Relaxed structures from a DFT study of 2,2,6,6-tetramethyl-3,5-heptanedione (enol) adsorbed on TiN(111), with a full layer of O in the places of the next N, and H on one O in three

They can include metastable forms and reference structures, such as a clean host or a free molecule. Learned potentials proposed many of the starting structures, and made any amorphous part.

A slab (C11H27N63O44Ti84), relaxed in r2SCAN+rVV10 with the first 84 atoms held:
229
Lattice="13.6884 0 0 -6.8442 11.8545 0 0 0 34" pbc="T T F"
O 4.563 0 5
O 1.629 0.565 5
O 12.385 1.129 5
O 9.452 1.694 5
O 6.518 2.258 5
O 3.585 2.822 5
O 0.652 3.387 5
O -2.281 3.951 5
O 8.474 4.516 5
O 5.541 5.08 5
O 2.607 5.645 5
O -0.326 6.21 5
O -3.259 6.774 5
O 7.496 7.338 5
O 4.563 7.903 5
O 1.63 8.467 5
O -1.304 9.032 5
O -4.237 9.597 5
O 6.518 10.161 5
O 3.585 10.726 5
O 0.652 11.29 5
Ti 9.126 0 5.95
Ti 6.192 0.565 5.95
Ti 3.259 1.129 5.95
Ti 0.326 1.694 5.95
Ti 11.081 2.258 5.95
Ti 8.148 2.822 5.95
Ti 5.215 3.387 5.95
Ti 2.281 3.951 5.95
Ti -0.652 4.516 5.95
Ti 10.103 5.08 5.95
Ti 7.17 5.645 5.95
Ti 4.237 6.21 5.95
Ti 1.304 6.774 5.95
Ti -1.63 7.338 5.95
Ti -4.563 7.903 5.95
Ti 6.192 8.467 5.95
Ti 3.259 9.032 5.95
Ti 0.326 9.597 5.95
Ti -2.607 10.161 5.95
Ti -5.541 10.726 5.95
Ti 5.215 11.29 5.95
N 0 0 7.17
N 10.755 0.565 7.17
N 7.822 1.129 7.17
N 4.889 1.694 7.17
N 1.956 2.258 7.17
N -0.978 2.822 7.17
N 9.777 3.387 7.17
N 6.844 3.951 7.17
N 3.911 4.516 7.17
N 0.978 5.08 7.17
N -1.956 5.645 7.17
N 8.8 6.21 7.17
N 5.867 6.774 7.17
N 2.933 7.338 7.17
N 0 7.903 7.17
N -2.933 8.467 7.17
N 7.822 9.032 7.17
N 4.889 9.597 7.17
N 1.956 10.161 7.17
N -0.978 10.726 7.17
N -3.911 11.29 7.17
Ti 4.563 0 8.389
Ti 1.629 0.565 8.389
Ti 12.385 1.129 8.389
Ti 9.452 1.694 8.389
Ti 6.518 2.258 8.389
Ti 3.585 2.822 8.389
Ti 0.652 3.387 8.389
Ti -2.281 3.951 8.389
Ti 8.474 4.516 8.389
Ti 5.541 5.08 8.389
Ti 2.607 5.645 8.389
Ti -0.326 6.21 8.389
Ti -3.259 6.774 8.389
Ti 7.496 7.338 8.389
Ti 4.563 7.903 8.389
Ti 1.63 8.467 8.389
Ti -1.304 9.032 8.389
Ti -4.237 9.597 8.389
Ti 6.518 10.161 8.389
Ti 3.585 10.726 8.389
Ti 0.652 11.29 8.389
N 9.125 0.001 9.612
N 6.199 0.564 9.612
N 3.261 1.125 9.611
N 0.324 1.696 9.612
N 11.088 2.259 9.613
N 8.15 2.819 9.612
N 5.213 3.389 9.612
N 2.288 3.952 9.613
N -0.65 4.513 9.612
N 10.102 5.082 9.613
N 7.178 5.645 9.613
N 4.239 6.206 9.612
N 1.302 6.775 9.613
N -1.623 7.339 9.614
N -4.56 7.899 9.612
N 6.191 8.469 9.612
N 3.266 9.032 9.613
N 0.328 9.592 9.612
N -2.609 10.162 9.612
N -5.534 10.725 9.612
N 5.216 11.286 9.612
Ti 10.76 0.563 10.834
Ti 4.893 1.691 10.831
Ti 1.96 2.258 10.832
Ti 9.783 3.384 10.835
Ti 6.849 3.95 10.834
Ti 0.983 5.077 10.836
Ti -1.951 5.644 10.834
Ti 5.873 6.771 10.834
Ti 2.937 7.338 10.834
Ti -2.928 8.465 10.836
Ti 7.826 9.03 10.834
Ti 4.893 9.595 10.85
Ti 1.96 10.158 10.835
Ti -0.975 10.723 10.833
Ti -3.906 11.289 10.85
Ti -6.838 11.852 10.831
Ti 7.828 1.128 10.851
Ti -0.973 2.822 10.851
Ti 3.916 4.516 10.851
Ti 8.805 6.209 10.852
Ti 0.006 7.902 10.852
N 1.642 0.555 12.062
N 12.39 1.139 12.066
N 9.444 1.688 12.068
N 6.533 2.25 12.064
N 3.59 2.833 12.066
N 0.644 3.383 12.066
N -2.268 3.942 12.069
N 8.48 4.526 12.07
N 5.533 5.075 12.067
N 2.62 5.635 12.069
N -0.32 6.221 12.07
N -3.267 6.768 12.069
N 7.51 7.328 12.068
N 4.569 7.913 12.068
N 1.621 8.462 12.069
N -1.293 9.024 12.071
N -4.229 9.607 12.069
N 6.511 10.155 12.065
N 3.598 10.715 12.068
N 0.66 11.299 12.066
N -2.291 11.846 12.064
Ti 6.122 0.537 13.237
Ti 3.275 1.2 13.245
Ti 0.391 1.644 13.237
Ti 5.279 3.334 13.243
Ti 10.168 5.027 13.25
Ti 6.257 8.414 13.247
Ti -5.608 10.698 13.246
Ti 5.234 11.366 13.247
Ti 11.007 2.23 13.253
Ti 8.166 2.899 13.253
Ti 2.206 3.921 13.254
Ti -0.633 4.594 13.252
Ti 7.095 5.616 13.253
Ti 4.255 6.287 13.251
Ti 1.369 6.72 13.25
Ti -1.706 7.311 13.254
Ti -4.545 7.981 13.252
Ti 3.183 9.004 13.253
Ti 0.344 9.675 13.252
Ti -2.545 10.111 13.261
Ti 2.348 11.802 13.25
O 10.766 0.559 14.271
O 4.894 1.687 14.256
O 1.963 2.251 14.275
O 9.784 3.384 14.27
O 6.848 3.946 14.271
O 0.985 5.076 14.27
O -1.949 5.642 14.269
O 5.874 6.772 14.269
O 2.94 7.335 14.269
O -2.927 8.465 14.269
O 7.826 9.033 14.269
O 1.963 10.159 14.269
O -0.971 10.728 14.268
O -6.833 11.85 14.259
O 7.826 1.124 14.377
O -0.972 2.819 14.38
O 3.917 4.513 14.379
O 8.805 6.207 14.383
O 0.004 7.902 14.383
O 4.894 9.592 14.376
O -3.911 11.296 14.393
H 7.789 1.11 15.34
H -0.968 2.808 15.343
H 3.931 4.503 15.343
H 8.81 6.214 15.346
H 0 7.906 15.346
H 4.912 9.596 15.339
H -3.94 11.343 15.359
H 5.863 0.645 16.308
H 0.134 1.143 16.317
H 3.994 2.489 16.286
H 6.749 10.407 16.276
H 5.169 3.491 17.149
H 12.285 1.148 17.189
H 6.883 1.772 17.241
H 5.249 10.58 17.223
C 6.126 0.984 17.312
C -0.317 1.115 17.309
H 2.174 1.527 17.304
C 4.357 2.769 17.276
C 6.336 10.465 17.284
C 2.497 0.609 17.764
H 3.552 3.258 17.832
H 6.564 9.54 17.812
H 6.538 0.142 17.867
H -0.007 1.996 17.877
C 4.89 1.548 18.026
C 6.908 11.68 18.034
C 3.863 0.424 18.143
C -5.281 11.514 18.142
O -4.898 10.395 18.704
O -2.598 11.196 18.656
H -3.86 10.483 18.77
H 6.03 2.733 19.431
H 5.26 11.813 19.423
C 5.27 1.949 19.46
C 6.345 11.705 19.465
H -0.093 0.691 20.03
H 5.667 1.093 20.005
H 4.404 2.335 20.003
H 6.585 10.783 19.994

A slab (C11H27N63O44Ti84), relaxed in rev-vdW-DF2 with the first 84 atoms held:
229
Lattice="13.7076 0 0 -6.8538 11.8711 0 0 0 34.0476" pbc="T T F"
O 4.569 0 5.007
O 1.631 0.566 5.007
O 12.402 1.131 5.007
O 9.465 1.696 5.007
O 6.527 2.261 5.007
O 3.59 2.826 5.007
O 0.653 3.392 5.007
O -2.284 3.956 5.007
O 8.486 4.522 5.007
O 5.549 5.087 5.007
O 2.611 5.653 5.007
O -0.327 6.219 5.007
O -3.264 6.784 5.007
O 7.506 7.348 5.007
O 4.569 7.914 5.007
O 1.632 8.479 5.007
O -1.306 9.045 5.007
O -4.243 9.61 5.007
O 6.527 10.175 5.007
O 3.59 10.741 5.007
O 0.653 11.306 5.007
Ti 9.139 0 5.958
Ti 6.201 0.566 5.958
Ti 3.264 1.131 5.958
Ti 0.327 1.696 5.958
Ti 11.097 2.261 5.958
Ti 8.159 2.826 5.958
Ti 5.222 3.392 5.958
Ti 2.284 3.956 5.958
Ti -0.653 4.522 5.958
Ti 10.117 5.087 5.958
Ti 7.18 5.653 5.958
Ti 4.243 6.219 5.958
Ti 1.306 6.784 5.958
Ti -1.632 7.348 5.958
Ti -4.569 7.914 5.958
Ti 6.201 8.479 5.958
Ti 3.264 9.045 5.958
Ti 0.327 9.61 5.958
Ti -2.611 10.175 5.958
Ti -5.549 10.741 5.958
Ti 5.222 11.306 5.958
N 0 0 7.18
N 10.77 0.566 7.18
N 7.833 1.131 7.18
N 4.896 1.696 7.18
N 1.959 2.261 7.18
N -0.979 2.826 7.18
N 9.791 3.392 7.18
N 6.854 3.956 7.18
N 3.917 4.522 7.18
N 0.979 5.087 7.18
N -1.959 5.653 7.18
N 8.812 6.219 7.18
N 5.875 6.784 7.18
N 2.937 7.348 7.18
N 0 7.914 7.18
N -2.937 8.479 7.18
N 7.833 9.045 7.18
N 4.896 9.61 7.18
N 1.959 10.175 7.18
N -0.979 10.741 7.18
N -3.917 11.306 7.18
Ti 4.569 0 8.401
Ti 1.631 0.566 8.401
Ti 12.402 1.131 8.401
Ti 9.465 1.696 8.401
Ti 6.527 2.261 8.401
Ti 3.59 2.826 8.401
Ti 0.653 3.392 8.401
Ti -2.284 3.956 8.401
Ti 8.486 4.522 8.401
Ti 5.549 5.087 8.401
Ti 2.611 5.653 8.401
Ti -0.327 6.219 8.401
Ti -3.264 6.784 8.401
Ti 7.506 7.348 8.401
Ti 4.569 7.914 8.401
Ti 1.632 8.479 8.401
Ti -1.306 9.045 8.401
Ti -4.243 9.61 8.401
Ti 6.527 10.175 8.401
Ti 3.59 10.741 8.401
Ti 0.653 11.306 8.401
N 9.137 0.001 9.627
N 6.208 0.565 9.628
N 3.266 1.126 9.626
N 0.327 1.696 9.626
N 11.104 2.26 9.626
N 8.16 2.821 9.625
N 5.221 3.393 9.626
N 2.292 3.956 9.626
N -0.649 4.517 9.623
N 10.115 5.088 9.624
N 7.186 5.653 9.626
N 4.245 6.214 9.627
N 1.305 6.785 9.625
N -1.625 7.35 9.624
N -4.568 7.911 9.624
N 6.2 8.481 9.627
N 3.27 9.045 9.627
N 0.329 9.607 9.626
N -2.612 10.178 9.626
N -5.542 10.741 9.627
N 5.224 11.302 9.627
Ti 9.795 3.386 10.846
Ti 0.987 5.084 10.845
Ti -1.953 5.649 10.838
Ti -2.933 8.478 10.844
Ti 10.773 0.563 10.851
Ti 7.838 1.13 10.867
Ti 4.901 1.694 10.85
Ti 1.964 2.258 10.85
Ti -0.973 2.824 10.864
Ti 6.858 3.956 10.851
Ti 3.922 4.52 10.866
Ti 8.815 6.217 10.864
Ti 5.881 6.78 10.851
Ti 2.942 7.346 10.851
Ti 0.005 7.915 10.865
Ti 7.838 9.044 10.851
Ti 4.901 9.609 10.868
Ti 1.962 10.171 10.854
Ti -0.974 10.739 10.851
Ti -3.911 11.306 10.868
Ti -6.849 11.868 10.851
N 1.645 0.556 12.085
N 12.41 1.141 12.084
N 9.457 1.688 12.08
N 6.54 2.249 12.082
N 3.597 2.837 12.083
N 0.645 3.385 12.08
N -2.271 3.945 12.073
N 8.489 4.533 12.079
N 5.545 5.083 12.086
N 2.623 5.644 12.081
N -0.32 6.225 12.071
N -3.271 6.779 12.07
N 7.52 7.337 12.084
N 4.576 7.924 12.083
N 1.621 8.476 12.084
N -1.291 9.038 12.08
N -4.236 9.62 12.082
N 6.519 10.17 12.084
N 3.603 10.73 12.085
N 0.657 11.31 12.089
N -2.293 11.865 12.085
Ti 10.179 5.039 13.247
Ti 6.126 0.534 13.27
Ti 3.282 1.21 13.271
Ti 0.392 1.644 13.271
Ti 11.025 2.234 13.262
Ti 8.18 2.901 13.26
Ti 5.288 3.339 13.265
Ti 2.212 3.933 13.261
Ti -0.637 4.6 13.259
Ti 7.113 5.628 13.284
Ti 4.262 6.293 13.266
Ti 1.359 6.739 13.263
Ti -1.695 7.324 13.251
Ti -4.551 7.986 13.267
Ti 6.267 8.426 13.267
Ti 3.189 9.016 13.27
Ti 0.342 9.675 13.291
Ti -2.549 10.115 13.267
Ti -5.623 10.713 13.27
Ti 5.24 11.385 13.27
Ti 2.349 11.818 13.267
O 10.775 0.567 14.3
O 4.904 1.694 14.298
O 1.964 2.264 14.3
O 9.8 3.395 14.294
O 6.864 3.951 14.298
O 0.98 5.087 14.294
O -1.952 5.646 14.277
O 5.88 6.781 14.299
O 2.945 7.342 14.291
O -2.929 8.466 14.294
O 7.842 9.041 14.294
O 1.967 10.173 14.299
O -0.977 10.737 14.298
O -6.847 11.87 14.299
O 7.838 1.129 14.41
O -0.976 2.833 14.409
O 3.92 4.52 14.409
O 8.838 6.219 14.399
O -0.007 7.898 14.4
O 4.901 9.606 14.408
O -3.91 11.301 14.408
H 7.832 1.117 15.382
H -0.984 2.867 15.383
H 3.926 4.512 15.382
H 9.019 6.226 15.364
H -0.166 7.762 15.373
H 4.901 9.601 15.381
H -3.905 11.292 15.38
H 8.386 4.259 16.277
H 1.844 6.985 16.352
H 10.259 2.56 16.534
H 1.452 4.437 16.492
H -2.504 6.751 16.618
O -3.346 6.189 16.841
O -0.981 7.045 16.795
C 8.388 4.412 17.364
C -0.609 6.018 17.44
C 1.688 7.06 17.437
C -2.895 5.119 17.481
C 10.186 2.69 17.623
C 1.452 4.566 17.584
H 8.044 5.434 17.581
H 1.243 8.041 17.656
H 7.656 3.713 17.795
C -1.547 4.986 17.755
H 2.493 4.534 17.947
H 2.68 7.02 17.913
H 9.426 1.989 18.005
H 0.925 3.712 18.036
C 9.767 4.13 17.975
C 0.824 5.917 17.975
H 11.146 2.41 18.082
H -1.214 4.118 18.318
C 9.682 4.289 19.511
C 0.738 6.028 19.514
H 9.402 5.317 19.786
H 0.282 6.983 19.815
H 8.916 3.606 19.906
H 1.753 5.983 19.938
H 10.641 4.052 19.994
H 0.147 5.211 19.953

A slab (C11H27N63O44Ti84), relaxed in vdW-DF2 with the first 84 atoms held:
229
Lattice="14.0279 0 0 -7.014 12.1485 0 0 0 34.8432" pbc="T T F"
O 4.676 0 5.124
O 1.669 0.579 5.124
O 12.692 1.157 5.124
O 9.686 1.736 5.124
O 6.68 2.314 5.124
O 3.674 2.892 5.124
O 0.668 3.471 5.124
O -2.338 4.049 5.124
O 8.684 4.628 5.124
O 5.678 5.206 5.124
O 2.672 5.785 5.124
O -0.334 6.364 5.124
O -3.34 6.942 5.124
O 7.682 7.52 5.124
O 4.676 8.099 5.124
O 1.67 8.677 5.124
O -1.336 9.256 5.124
O -4.342 9.835 5.124
O 6.68 10.413 5.124
O 3.674 10.992 5.124
O 0.668 11.57 5.124
Ti 9.352 0 6.098
Ti 6.346 0.579 6.098
Ti 3.34 1.157 6.098
Ti 0.334 1.736 6.098
Ti 11.356 2.314 6.098
Ti 8.35 2.892 6.098
Ti 5.344 3.471 6.098
Ti 2.338 4.049 6.098
Ti -0.668 4.628 6.098
Ti 10.354 5.206 6.098
Ti 7.348 5.785 6.098
Ti 4.342 6.364 6.098
Ti 1.336 6.942 6.098
Ti -1.67 7.52 6.098
Ti -4.676 8.099 6.098
Ti 6.346 8.677 6.098
Ti 3.34 9.256 6.098
Ti 0.334 9.835 6.098
Ti -2.672 10.413 6.098
Ti -5.678 10.992 6.098
Ti 5.344 11.57 6.098
N 0 0 7.348
N 11.022 0.579 7.348
N 8.016 1.157 7.348
N 5.01 1.736 7.348
N 2.005 2.314 7.348
N -1.002 2.892 7.348
N 10.02 3.471 7.348
N 7.014 4.049 7.348
N 4.008 4.628 7.348
N 1.002 5.206 7.348
N -2.004 5.785 7.348
N 9.018 6.364 7.348
N 6.013 6.942 7.348
N 3.006 7.52 7.348
N 0 8.099 7.348
N -3.006 8.677 7.348
N 8.016 9.256 7.348
N 5.01 9.835 7.348
N 2.005 10.413 7.348
N -1.002 10.992 7.348
N -4.008 11.57 7.348
Ti 4.676 0 8.597
Ti 1.669 0.579 8.597
Ti 12.692 1.157 8.597
Ti 9.686 1.736 8.597
Ti 6.68 2.314 8.597
Ti 3.674 2.892 8.597
Ti 0.668 3.471 8.597
Ti -2.338 4.049 8.597
Ti 8.684 4.628 8.597
Ti 5.678 5.206 8.597
Ti 2.672 5.785 8.597
Ti -0.334 6.364 8.597
Ti -3.34 6.942 8.597
Ti 7.682 7.52 8.597
Ti 4.676 8.099 8.597
Ti 1.67 8.677 8.597
Ti -1.336 9.256 8.597
Ti -4.342 9.835 8.597
Ti 6.68 10.413 8.597
Ti 3.674 10.992 8.597
Ti 0.668 11.57 8.597
N 11.363 2.313 9.85
N 8.351 2.887 9.849
N -0.665 4.622 9.847
N 10.351 5.208 9.848
N 1.335 6.945 9.849
N -1.663 7.522 9.848
N 9.352 8.095 9.849
N 0.336 9.831 9.85
N 9.35 0.001 9.852
N 6.353 0.579 9.852
N 3.342 1.152 9.85
N 0.333 1.737 9.85
N 5.343 3.473 9.851
N 2.346 4.05 9.85
N 7.354 5.786 9.85
N 4.344 6.358 9.851
N 6.344 8.68 9.851
N 3.347 9.257 9.852
N -2.674 10.417 9.851
N -5.671 10.993 9.851
N 5.346 11.565 9.851
Ti 11.025 0.577 11.097
Ti 8.021 1.158 11.127
Ti 5.016 1.735 11.096
Ti 2.009 2.311 11.096
Ti -0.996 2.89 11.126
Ti 10.025 3.466 11.092
Ti 7.019 4.049 11.098
Ti 4.013 4.626 11.127
Ti 1.009 5.204 11.091
Ti -1.998 5.781 11.085
Ti 9.021 6.363 11.125
Ti 6.018 6.939 11.098
Ti 3.011 7.517 11.097
Ti 0.005 8.101 11.127
Ti -3.003 8.676 11.09
Ti 8.021 9.256 11.096
Ti 5.014 9.835 11.129
Ti 2.007 10.41 11.1
Ti -0.997 10.989 11.098
Ti -4.002 11.571 11.129
Ti -7.009 12.146 11.097
N 1.682 0.571 12.367
N 12.698 1.166 12.366
N 9.679 1.729 12.363
N 6.691 2.304 12.366
N 3.681 2.901 12.366
N 0.662 3.466 12.363
N -2.325 4.04 12.357
N 8.688 4.637 12.362
N 5.675 5.203 12.369
N 2.683 5.778 12.363
N -0.328 6.369 12.354
N -3.346 6.939 12.353
N 7.694 7.511 12.366
N 4.682 8.108 12.366
N 1.662 8.675 12.366
N -1.324 9.251 12.362
N -4.336 9.844 12.365
N 6.673 10.409 12.367
N 3.686 10.983 12.367
N 0.672 11.574 12.371
N -2.345 12.144 12.367
Ti 6.258 0.544 13.583
Ti 3.361 1.251 13.584
Ti 0.41 1.675 13.582
Ti 11.271 2.284 13.576
Ti 8.373 2.981 13.574
Ti 5.42 3.411 13.579
Ti 2.252 4.022 13.574
Ti -0.651 4.721 13.575
Ti 10.425 5.15 13.561
Ti 7.266 5.756 13.597
Ti 4.363 6.453 13.581
Ti 1.399 6.891 13.575
Ti -1.745 7.494 13.566
Ti -4.657 8.185 13.58
Ti 6.42 8.617 13.579
Ti 3.253 9.223 13.584
Ti 0.352 9.915 13.605
Ti -2.601 10.345 13.58
Ti -5.765 10.961 13.583
Ti 5.363 11.663 13.584
Ti 2.411 12.087 13.579
O 0.006 -0.001 14.609
O 11.027 0.581 14.61
O 5.017 1.734 14.608
O 2.009 2.317 14.61
O 10.028 3.475 14.605
O 7.024 4.045 14.61
O 1.002 5.206 14.603
O -1.998 5.779 14.59
O 6.017 6.94 14.609
O 3.012 7.514 14.603
O -3 8.665 14.605
O 8.024 9.254 14.604
O 2.012 10.411 14.61
O -1 10.989 14.608
O 8.021 1.156 14.724
O -0.998 2.897 14.724
O 4.011 4.626 14.725
O 9.039 6.368 14.711
O -0.006 8.089 14.71
O 5.015 9.832 14.723
O -4.002 11.567 14.722
H 8.017 1.147 15.695
H -1 2.912 15.695
H 4.015 4.62 15.695
H 9.178 6.384 15.677
H -0.134 7.988 15.682
H 5.016 9.827 15.693
H -3.997 11.558 15.692
H 8.667 4.421 16.705
H 1.867 7.175 16.79
H 1.422 4.611 16.891
H 10.591 2.745 16.953
H -2.643 6.966 16.997
O -3.423 6.383 17.245
O -0.953 7.262 17.205
C 8.661 4.563 17.785
C -2.927 5.321 17.914
C -0.614 6.238 17.866
C 1.735 7.23 17.87
C 10.507 2.859 18.035
C 1.434 4.719 17.977
H 8.297 5.567 18.01
H 1.327 8.211 18.117
H 7.95 3.847 18.205
C -1.582 5.218 18.197
H 2.47 4.656 18.324
H 2.726 7.147 18.326
H 9.759 2.147 18.396
H 0.893 3.877 18.415
C 10.059 4.304 18.404
C 0.834 6.091 18.402
H 11.461 2.594 18.495
H -1.254 4.359 18.761
C 9.958 4.442 19.955
C 0.773 6.179 19.958
H 9.661 5.455 20.236
H 9.206 3.747 20.335
H 0.346 7.133 20.278
H 10.91 4.218 20.439
H 0.174 5.375 20.39
H 1.784 6.104 20.366
